Relaxed surfaces of NaNi5Ge3 (Cmcm)

Miller indices refer to the conventional cell with roughly a = 3.7 Å, b = 12.3 Å, c = 11.7 Å. A slab's termination, or an adsorbate's site, needn't be the most stable one. Unless it was free, the lattice is the bulk crystal's, which may come from another functional.

A (021) slab (24 Ge, 8 Na and 40 Ni atoms), relaxed in RPBE:
72
Lattice="7.5636 0 0 1.8909 13.3217 0 0 0 25.8023" pbc="T T F"
Ni 1.887 8.003 7.658
Na 1.892 11.889 8.189
Na 5.672 11.866 8.211
Ge 3.746 9.323 8.307
Ge 7.601 9.338 8.328
Ge 7.537 2.704 8.447
Ni 5.666 1.2 8.504
Ge 3.806 2.71 8.45
Ni 1.897 1.183 8.561
Ni 3.657 7.149 9.226
Ni 7.683 7.144 9.207
Ge 1.89 5.697 9.594
Ni 5.672 8.699 9.662
Ge 5.671 6.226 9.899
Ni 1.887 8.804 9.873
Ni 1.889 3.074 10.034
Ni 3.92 4.663 9.983
Ni 7.423 4.66 9.971
Ni 5.673 2.876 10.205
Ni 7.612 1.146 10.335
Ni 3.733 1.151 10.345
Ni 3.794 10.506 10.4
Ni 7.552 10.543 10.41
Ge 7.555 13.093 10.421
Ge 3.79 12.983 10.486
Ni 1.848 12.168 11.522
Ni 5.717 12.201 11.612
Ge 3.767 3.056 11.759
Ge 7.578 3.059 11.751
Ge 5.673 9.805 11.76
Ni 1.89 4.615 11.949
Ni 5.676 4.658 11.932
Ge 1.895 9.83 11.89
Na 3.757 7.368 12.328
Na 7.592 7.377 12.306
Ni 3.799 11.037 12.876
Ni 7.547 10.957 12.927
Na 1.863 1.295 13.496
Na 5.698 1.304 13.474
Ni 3.779 4.014 13.87
Ni 7.565 4.057 13.853
Ge 1.887 12.164 13.913
Ge 5.687 5.616 14.043
Ge 5.672 12.189 14.043
Ge 1.876 5.613 14.051
Ni 5.629 9.793 14.19
Ni 1.933 9.826 14.28
Ge 7.555 9.01 15.317
Ge 3.79 8.901 15.381
Ni 3.793 11.45 15.392
Ni 7.552 11.488 15.402
Ni 1.842 7.526 15.468
Ni 5.721 7.521 15.457
Ni 3.782 5.796 15.597
Ni 2.031 4.012 15.832
Ni 5.535 4.009 15.819
Ni 7.566 5.598 15.769
Ge 3.783 2.446 15.904
Ni 1.894 13.19 15.93
Ni 5.673 13.295 16.141
Ge 7.565 2.975 16.209
Ni 1.772 1.528 16.596
Ni 5.798 1.523 16.576
Ni 7.557 7.489 17.241
Ni 3.789 7.472 17.298
Ge 1.917 5.968 17.355
Ge 5.649 5.962 17.352
Ge 3.744 12.656 17.474
Ge 7.599 12.671 17.495
Na 1.89 10.105 17.614
Na 5.673 10.128 17.592
Ni 7.567 0.669 18.144

A (021) slab with H added as an adsorbate (24 Ge, 1 H, 8 Na and 40 Ni atoms), relaxed in RPBE with the first 37 atoms held:
73
Lattice="7.5636 0 0 1.8909 13.3217 0 0 0 25.8023" pbc="T T F"
Ni 1.887 8.003 6.408
Na 1.892 11.889 6.939
Na 5.672 11.866 6.961
Ge 3.746 9.323 7.057
Ge 7.601 9.338 7.078
Ge 3.806 2.71 7.2
Ge 7.537 2.704 7.197
Ni 1.897 1.183 7.311
Ni 5.666 1.2 7.254
Ni 3.657 7.149 7.976
Ni 7.683 7.144 7.957
Ge 1.89 5.697 8.344
Ni 5.672 8.699 8.412
Ge 5.671 6.226 8.649
Ni 1.887 8.804 8.623
Ni 3.92 4.663 8.733
Ni 7.423 4.66 8.721
Ni 1.889 3.074 8.784
Ni 5.673 2.876 8.955
Ni 7.612 1.146 9.085
Ni 3.733 1.151 9.095
Ni 3.794 10.506 9.15
Ni 7.552 10.543 9.16
Ge 3.79 12.983 9.236
Ge 7.555 13.093 9.171
Ni 1.848 12.168 10.272
Ni 5.717 12.201 10.362
Ge 3.767 3.056 10.509
Ge 7.578 3.059 10.501
Ge 5.673 9.805 10.51
Ge 1.895 9.83 10.64
Ni 1.89 4.615 10.699
Ni 5.676 4.658 10.682
Na 3.757 7.368 11.078
Na 7.592 7.377 11.056
Ni 3.799 11.037 11.626
Ni 7.547 10.957 11.677
Na 1.862 1.299 12.25
Na 5.694 1.31 12.229
Ni 3.773 4.03 12.632
Ni 7.558 4.052 12.606
Ge 1.882 12.171 12.663
Ge 1.873 5.595 12.798
Ge 5.677 5.598 12.793
Ge 5.674 12.194 12.793
Ni 5.625 9.802 12.944
Ni 1.929 9.836 13.034
Ge 3.783 8.828 14.036
Ge 7.55 9.046 14.098
Ni 3.79 11.456 14.127
Ni 1.805 7.522 14.168
Ni 5.746 7.521 14.161
Ni 7.545 11.489 14.162
Ni 3.775 5.86 14.373
Ni 7.559 5.594 14.513
Ni 2.043 4.022 14.601
Ni 5.513 4.012 14.585
Ge 3.777 2.437 14.678
Ni 1.886 13.179 14.687
Ni 5.673 13.291 14.899
Ge 7.558 3.014 15.004
Ni 5.806 1.52 15.33
Ni 1.753 1.538 15.351
Ni 7.551 7.472 15.968
Ge 1.948 6.01 16.085
Ge 5.605 5.997 16.077
Ni 3.784 7.59 16.107
Ge 3.736 12.66 16.205
Ge 7.598 12.655 16.253
Na 5.565 10.051 16.426
Na 1.985 10.032 16.46
Ni 7.56 0.654 16.907
H 3.79 8.67 17.236

A (021) slab with H added as an adsorbate (24 Ge, 1 H, 8 Na and 40 Ni atoms), relaxed in RPBE with the first 37 atoms held:
73
Lattice="7.5636 0 0 1.8909 13.3217 0 0 0 25.8023" pbc="T T F"
Ni 1.887 8.003 6.408
Na 1.892 11.889 6.939
Na 5.672 11.866 6.961
Ge 3.746 9.323 7.057
Ge 7.601 9.338 7.078
Ge 3.806 2.71 7.2
Ge 7.537 2.704 7.197
Ni 1.897 1.183 7.311
Ni 5.666 1.2 7.254
Ni 3.657 7.149 7.976
Ni 7.683 7.144 7.957
Ge 1.89 5.697 8.344
Ni 5.672 8.699 8.412
Ge 5.671 6.226 8.649
Ni 1.887 8.804 8.623
Ni 3.92 4.663 8.733
Ni 7.423 4.66 8.721
Ni 1.889 3.074 8.784
Ni 5.673 2.876 8.955
Ni 7.612 1.146 9.085
Ni 3.733 1.151 9.095
Ni 3.794 10.506 9.15
Ni 7.552 10.543 9.16
Ge 3.79 12.983 9.236
Ge 7.555 13.093 9.171
Ni 1.848 12.168 10.272
Ni 5.717 12.201 10.362
Ge 3.767 3.056 10.509
Ge 7.578 3.059 10.501
Ge 5.673 9.805 10.51
Ge 1.895 9.83 10.64
Ni 1.89 4.615 10.699
Ni 5.676 4.658 10.682
Na 3.757 7.368 11.078
Na 7.592 7.377 11.056
Ni 3.799 11.037 11.626
Ni 7.547 10.957 11.677
Na 5.682 1.317 12.24
Na 1.877 1.318 12.304
Ni 3.774 4.008 12.623
Ni 7.571 4.053 12.594
Ge 1.882 12.187 12.674
Ge 1.88 5.615 12.797
Ge 5.685 5.613 12.792
Ge 5.676 12.188 12.797
Ni 5.625 9.787 12.932
Ni 1.927 9.836 13.031
Ge 3.787 8.898 14.125
Ge 7.554 9.013 14.076
Ni 3.781 11.446 14.122
Ni 1.845 7.524 14.219
Ni 5.718 7.52 14.205
Ni 7.561 11.493 14.153
Ni 3.782 5.781 14.35
Ni 7.567 5.605 14.502
Ni 2.011 4.012 14.575
Ni 5.555 3.999 14.562
Ge 3.772 2.474 14.725
Ni 1.927 13.27 14.675
Ge 7.579 2.879 14.839
Ni 5.661 13.309 14.895
Ni 5.785 1.522 15.346
Ni 1.823 1.62 15.693
Ni 3.794 7.461 16.043
Ni 7.551 7.475 15.989
Ge 5.651 5.94 16.094
Ge 1.913 5.967 16.108
Ge 3.756 12.624 16.193
Ge 7.606 12.669 16.219
Na 5.681 10.119 16.33
Na 1.884 10.105 16.372
Ni 7.598 0.558 17.004
H 1.121 1.777 17.148

A (021) slab with S added as an adsorbate (24 Ge, 8 Na, 40 Ni and 1 S atoms), relaxed in RPBE with the first 37 atoms held:
73
Lattice="7.5636 0 0 1.8909 13.3217 0 0 0 25.8023" pbc="T T F"
Ni 1.887 8.003 6.408
Na 1.892 11.889 6.939
Na 5.672 11.866 6.961
Ge 3.746 9.323 7.057
Ge 7.601 9.338 7.078
Ge 3.806 2.71 7.2
Ge 7.537 2.704 7.197
Ni 1.897 1.183 7.311
Ni 5.666 1.2 7.254
Ni 3.657 7.149 7.976
Ni 7.683 7.144 7.957
Ge 1.89 5.697 8.344
Ni 5.672 8.699 8.412
Ge 5.671 6.226 8.649
Ni 1.887 8.804 8.623
Ni 3.92 4.663 8.733
Ni 7.423 4.66 8.721
Ni 1.889 3.074 8.784
Ni 5.673 2.876 8.955
Ni 7.612 1.146 9.085
Ni 3.733 1.151 9.095
Ni 3.794 10.506 9.15
Ni 7.552 10.543 9.16
Ge 3.79 12.983 9.236
Ge 7.555 13.093 9.171
Ni 1.848 12.168 10.272
Ni 5.717 12.201 10.362
Ge 3.767 3.056 10.509
Ge 7.578 3.059 10.501
Ge 5.673 9.805 10.51
Ge 1.895 9.83 10.64
Ni 1.89 4.615 10.699
Ni 5.676 4.658 10.682
Na 3.757 7.368 11.078
Na 7.592 7.377 11.056
Ni 3.799 11.037 11.626
Ni 7.547 10.957 11.677
Na 1.864 1.273 12.22
Na 5.697 1.279 12.192
Ni 3.766 4.03 12.618
Ni 7.567 4.065 12.604
Ge 1.888 12.146 12.664
Ge 1.872 5.627 12.817
Ge 5.68 5.609 12.778
Ge 5.674 12.165 12.8
Ni 1.94 9.807 13.024
Ni 5.631 9.772 12.959
Ge 3.789 8.848 14.108
Ge 7.566 8.982 14.06
Ni 3.787 11.418 14.146
Ni 5.735 7.483 14.181
Ni 7.564 11.465 14.158
Ni 3.76 5.827 14.348
Ni 1.838 7.552 14.33
Ni 5.563 3.949 14.501
Ni 7.597 5.651 14.5
Ge 3.782 2.434 14.612
Ni 2.023 4.01 14.582
Ni 1.907 13.194 14.662
Ge 7.584 2.899 14.894
Ni 5.675 13.264 14.896
Ni 1.805 1.511 15.344
Ni 5.786 1.49 15.287
Ge 5.638 5.783 16.023
Ge 1.918 6.014 16.138
Ni 7.419 7.523 16.118
Ni 3.93 7.506 16.154
Ge 3.729 12.644 16.215
Ge 7.623 12.661 16.238
Na 5.674 10.262 16.348
Na 1.895 10.062 16.419
Ni 7.571 0.682 16.875
S 5.696 7.783 17.541

A (021) slab with S added as an adsorbate (24 Ge, 8 Na, 40 Ni and 1 S atoms), relaxed in RPBE with the first 37 atoms held:
73
Lattice="7.5636 0 0 1.8909 13.3217 0 0 0 25.8023" pbc="T T F"
Ni 1.887 8.003 6.408
Na 1.892 11.889 6.939
Na 5.672 11.866 6.961
Ge 3.746 9.323 7.057
Ge 7.601 9.338 7.078
Ge 3.806 2.71 7.2
Ge 7.537 2.704 7.197
Ni 1.897 1.183 7.311
Ni 5.666 1.2 7.254
Ni 3.657 7.149 7.976
Ni 7.683 7.144 7.957
Ge 1.89 5.697 8.344
Ni 5.672 8.699 8.412
Ge 5.671 6.226 8.649
Ni 1.887 8.804 8.623
Ni 3.92 4.663 8.733
Ni 7.423 4.66 8.721
Ni 1.889 3.074 8.784
Ni 5.673 2.876 8.955
Ni 7.612 1.146 9.085
Ni 3.733 1.151 9.095
Ni 3.794 10.506 9.15
Ni 7.552 10.543 9.16
Ge 3.79 12.983 9.236
Ge 7.555 13.093 9.171
Ni 1.848 12.168 10.272
Ni 5.717 12.201 10.362
Ge 3.767 3.056 10.509
Ge 7.578 3.059 10.501
Ge 5.673 9.805 10.51
Ge 1.895 9.83 10.64
Ni 1.89 4.615 10.699
Ni 5.676 4.658 10.682
Na 3.757 7.368 11.078
Na 7.592 7.377 11.056
Ni 3.799 11.037 11.626
Ni 7.547 10.957 11.677
Na 1.941 1.235 12.17
Na 5.624 1.248 12.151
Ni 7.562 4.038 12.577
Ni 3.779 3.92 12.66
Ge 1.883 12.196 12.683
Ge 1.915 5.568 12.819
Ge 5.646 5.572 12.812
Ge 5.681 12.198 12.82
Ni 5.648 9.787 12.934
Ni 1.909 9.838 13.037
Ge 3.787 8.949 14.133
Ge 7.555 8.959 14.091
Ni 3.783 11.47 14.124
Ni 7.562 11.465 14.144
Ni 1.888 7.503 14.2
Ni 5.672 7.501 14.192
Ge 7.562 2.442 14.344
Ni 7.565 5.635 14.434
Ni 3.78 5.606 14.462
Ni 1.891 3.905 14.561
Ni 5.672 3.904 14.552
Ni 7.561 0.016 14.672
Ge 3.783 2.483 14.779
Ni 3.786 0.054 14.944
Ni 1.749 1.642 15.863
Ni 5.818 1.645 15.872
Ni 3.787 7.433 15.997
Ni 7.557 7.443 15.981
Ge 1.885 5.916 16.071
Ge 5.678 5.909 16.064
Ge 3.789 12.588 16.193
Ge 7.56 12.592 16.205
Na 5.676 10.043 16.351
Na 1.888 10.083 16.401
S 7.569 2.323 17.071
Ni 7.569 0.203 17.167
